Relaxed crystal structures

BiCuVO5 (P212121), relaxed in r2SCAN:
{"group": "P2_12_12_1", "cell": {"a": 7.583, "b": 5.804, "c": 9.801}, "sites": [["Bi", "4a", 0.6047, 0.7345, 0.0507], ["Cu", "4a", 0.9985, 0.0046, 0.2509], ["V", "4a", 0.3326, 0.2618, 0.0676], ["O", "4a", 0.1577, 0.2513, 0.181], ["O", "4a", 0.5162, 0.3106, 0.1522], ["O", "4a", 0.3139, 0.4986, 0.9588], ["O", "4a", 0.3515, -0.0035, 0.9828], ["O", "4a", 0.8831, 0.257, 0.3375]]}

CuTaVO6 (P21/c), relaxed in r2SCAN:
{"group": "P2_1/c", "cell": {"a": 4.864, "b": 13.881, "c": 5.74, "beta": 91.28}, "sites": [["Cu", "4e", 0.2473, 0.0009, 0.1594], ["Ta", "4e", 0.7645, 0.1639, 0.2982], ["V", "4e", 0.2714, 0.1591, 0.6487], ["O", "4e", 0.4328, 0.0953, 0.3599], ["O", "4e", 0.9665, 0.0997, 0.5683], ["O", "4e", 0.917, 0.0774, 0.0905], ["O", "4e", 0.4301, 0.0845, 0.8317], ["O", "4e", 0.5979, 0.259, 0.087], ["O", "4e", 0.1086, 0.2486, 0.8237]]}

Cu2NiV2O8 (P21/c), relaxed in r2SCAN:
{"group": "P2_1/c", "cell": {"a": 6.339, "b": 8.076, "c": 5.96, "beta": 112.76}, "sites": [["Ni", "2a", 0, 0, 0], ["Cu", "4e", 0.2629, 0.2432, 0.391], ["V", "4e", 0.7523, 0.1139, 0.3763], ["O", "4e", 0.5064, 0.2258, 0.2777], ["O", "4e", -0.0159, 0.2463, 0.965], ["O", "4e", 0.2259, 0.0047, 0.3746], ["O", "4e", 0.2406, 0.0119, 0.8542]]}

CuMgVO4(OH) (P212121), relaxed in r2SCAN:
{"group": "P2_12_12_1", "cell": {"a": 7.206, "b": 5.491, "c": 9.272}, "sites": [["Mg", "4a", 0.6759, 0.7366, 0.0567], ["Cu", "4a", 0.9912, 0.0206, 0.2455], ["V", "4a", 0.3814, 0.2658, 0.0884], ["O", "4a", 0.2014, 0.2597, 0.2251], ["O", "4a", 0.566, 0.4231, 0.1524], ["O", "4a", 0.3124, 0.4422, 0.9522], ["O", "4a", 0.4272, -0.0224, 0.0223], ["O", "4a", 0.8521, 0.2743, 0.3327], ["H", "4a", 0.7356, 0.3013, 0.2795]]}

Ca4Cu3NiV4O16(OH)4 (P-1), relaxed in r2SCAN:
{"group": "P-1", "cell": {"a": 7.477, "b": 5.864, "c": 9.096, "alpha": 89.05, "beta": 90.2, "gamma": 90.65}, "sites": [["Ni", "1a", 0, 0, 0], ["Cu", "1c", 0, 0.5, 0], ["Cu", "1f", 0.5, 0, 0.5], ["Cu", "1h", 0.5, 0.5, 0.5], ["Ca", "2i", 0.6271, 0.7358, 0.8235], ["Ca", "2i", 0.1274, 0.756, 0.6772], ["V", "2i", 0.3702, 0.2508, 0.8294], ["V", "2i", 0.8743, 0.2437, 0.672], ["O", "2i", 0.1859, 0.2513, 0.9468], ["O", "2i", 0.5434, 0.2671, 0.9476], ["O", "2i", 0.3787, 0.4912, 0.7173], ["O", "2i", 0.3827, 0.0019, 0.7348], ["O", "2i", 0.8578, 0.2559, 0.0696], ["O", "2i", 0.6924, 0.2342, 0.553], ["O", "2i", 0.0488, 0.2383, 0.5551], ["O", "2i", 0.8831, 0.0052, 0.7863], ["O", "2i", 0.8799, 0.4947, 0.7654], ["O", "2i", 0.3615, 0.251, 0.4333], ["H", "2i", 0.7403, 0.2575, 0.0204], ["H", "2i", 0.244, 0.2482, 0.4833]]}

CuNiV2O7 (P21/c), relaxed in r2SCAN:
{"group": "P2_1/c", "cell": {"a": 6.449, "b": 8.149, "c": 9.65, "beta": 98.14}, "sites": [["Ni", "4e", 0.1469, 0.1248, 0.4641], ["Cu", "4e", 0.3057, 0.3886, 0.6813], ["V", "4e", 0.3584, 0.7526, 0.524], ["V", "4e", 0.1878, 0.0212, 0.8005], ["O", "4e", 0.606, 0.1292, 0.1317], ["O", "4e", 0.4324, 0.1342, 0.4124], ["O", "4e", 0.1472, 0.3693, 0.4383], ["O", "4e", 0.2552, 0.3483, 0.1737], ["O", "4e", 0.6804, 0.384, 0.3548], ["O", "4e", 0.0388, 0.0837, 0.2568], ["O", "4e", 0.8541, 0.3814, 0.0049]]}

CuMgVO4(OH) (P212121), relaxed in r2SCAN:
{"group": "P2_12_12_1", "cell": {"a": 7.423, "b": 5.886, "c": 8.567}, "sites": [["Cu", "4a", 0.6968, 0.7131, 0.0744], ["Mg", "4a", 0.9767, 0.0082, 0.2592], ["V", "4a", 0.3798, 0.2978, 0.0743], ["O", "4a", 0.2057, 0.2416, 0.2137], ["O", "4a", 0.563, 0.4364, 0.1478], ["O", "4a", 0.3065, 0.4828, 0.936], ["O", "4a", 0.43, 0.0552, 0.9791], ["O", "4a", 0.8545, 0.2848, 0.3504], ["H", "4a", 0.7398, 0.3193, 0.2997]]}

CuZnVO4(OH) (P212121), relaxed in r2SCAN:
{"group": "P2_12_12_1", "cell": {"a": 7.861, "b": 5.805, "c": 8.616}, "sites": [["Cu", "4a", 0.6928, 0.7071, 0.067], ["Zn", "4a", 0.9413, -0.0199, 0.2688], ["V", "4a", 0.4008, 0.302, 0.0695], ["O", "4a", 0.2504, 0.2517, 0.2156], ["O", "4a", 0.584, 0.4243, 0.1335], ["O", "4a", 0.3164, 0.5009, 0.9453], ["O", "4a", 0.44, 0.0529, 0.9719], ["O", "4a", 0.8668, 0.2963, 0.342], ["H", "4a", 0.7652, 0.3417, 0.2839]]}

CuCoVO4(OH) (P212121), relaxed in r2SCAN:
{"group": "P2_12_12_1", "cell": {"a": 7.466, "b": 5.804, "c": 8.567}, "sites": [["Cu", "4a", 0.6958, 0.7131, 0.0759], ["Co", "4a", 0.9782, 0.0023, 0.2627], ["V", "4a", 0.3835, 0.2963, 0.0716], ["O", "4a", 0.2102, 0.2436, 0.2106], ["O", "4a", 0.5665, 0.4332, 0.1471], ["O", "4a", 0.3108, 0.484, 0.9324], ["O", "4a", 0.4312, 0.0439, 0.9797], ["O", "4a", 0.8538, 0.2846, 0.3496], ["H", "4a", 0.7399, 0.3166, 0.2968]]}

CaCu2NiV2O8(OH)2 (P21), relaxed in r2SCAN:
{"group": "P2_1", "cell": {"a": 8.771, "b": 7.449, "c": 5.852, "beta": 90.09}, "sites": [["Ca", "2a", 0.0706, 0.6263, 0.4695], ["Cu", "2a", 0.4197, 0.3001, 0.9443], ["Cu", "2a", 0.2533, 0.0078, 0.2529], ["Ni", "2a", 0.2623, 0.978, 0.7522], ["V", "2a", 0.075, 0.3813, 0.0079], ["V", "2a", 0.4392, 0.6191, 0.5574], ["O", "2a", 0.2044, 0.203, -0.0356], ["O", "2a", 0.1724, 0.5629, 0.0911], ["O", "2a", 0.9513, 0.3544, 0.2326], ["O", "2a", 0.9732, 0.4131, 0.7559], ["O", "2a", 0.3008, 0.781, 0.518], ["O", "2a", 0.3518, 0.4306, 0.6644], ["O", "2a", 0.568, 0.6816, 0.764], ["O", "2a", 0.5259, 0.5764, 0.3039], ["O", "2a", 0.3523, 0.8546, 0.0321], ["O", "2a", 0.1855, 0.1425, 0.5063], ["H", "2a", 0.3008, 0.7373, 0.0484], ["H", "2a", 0.2488, 0.2489, 0.5319]]}

CuV2O6 (Pbcn), relaxed in PBEsol:
{"group": "Pbcn", "cell": {"a": 13.338, "b": 5.526, "c": 4.76}, "sites": [["Cu", "4c", 0, 0.1655, 0.25], ["V", "8d", 0.1624, 0.3234, 0.7428], ["O", "8d", 0.0817, 0.1327, 0.5765], ["O", "8d", 0.0971, 0.392, 0.0499], ["O", "8d", 0.2464, 0.3713, 0.3915]]}

CuV2O6 (P21/c), relaxed in r2SCANh:
{"group": "P2_1/c", "cell": {"a": 4.747, "b": 13.444, "c": 5.588, "beta": 91.5}, "sites": [["Cu", "4e", 0.2492, -0.0014, 0.1718], ["V", "4e", 0.762, 0.161, 0.2996], ["V", "4e", 0.2636, 0.165, 0.6602], ["O", "4e", 0.4589, 0.0981, 0.3716], ["O", "4e", 0.9626, 0.1004, 0.5806], ["O", "4e", 0.9206, 0.0807, 0.113], ["O", "4e", 0.4294, 0.0846, 0.8409], ["O", "4e", 0.6132, 0.2515, 0.1115], ["O", "4e", 0.1144, 0.2531, 0.8496]]}

Cu3V4WO16 (P-1), relaxed in r2SCANh:
{"group": "P-1", "cell": {"a": 4.774, "b": 18.136, "c": 5.652, "alpha": 87.68, "beta": 91.72, "gamma": 90.57}, "sites": [["Cu", "2i", 0.2503, -0.0011, 0.1725], ["Cu", "2i", 0.2651, 0.3678, 0.6343], ["Cu", "2i", 0.7692, 0.3679, 0.3023], ["W", "2i", 0.2529, 0.5037, 0.1816], ["V", "2i", 0.7686, 0.1176, 0.288], ["V", "2i", 0.2658, 0.1224, 0.6479], ["V", "2i", 0.7687, 0.2493, 0.7785], ["V", "2i", 0.2749, 0.2477, 0.1369], ["O", "2i", 0.4648, 0.0721, 0.3652], ["O", "2i", 0.9647, 0.074, 0.5726], ["O", "2i", 0.9221, 0.059, 0.1081], ["O", "2i", 0.4311, 0.0624, 0.8328], ["O", "2i", 0.6214, 0.1857, 0.0947], ["O", "2i", 0.1197, 0.1858, 0.8303], ["O", "2i", 0.6168, 0.184, 0.5982], ["O", "2i", 0.1229, 0.1817, 0.3321], ["O", "2i", 0.4691, 0.2971, 0.8441], ["O", "2i", 0.9767, 0.2945, 0.0506], ["O", "2i", 0.9281, 0.3086, 0.5847], ["O", "2i", 0.4408, 0.3066, 0.3097], ["O", "2i", 0.5763, 0.4443, 0.1056], ["O", "2i", 0.0626, 0.4441, 0.8937], ["O", "2i", 0.0972, 0.4301, 0.3695], ["O", "2i", 0.5809, 0.4345, 0.6242]]}
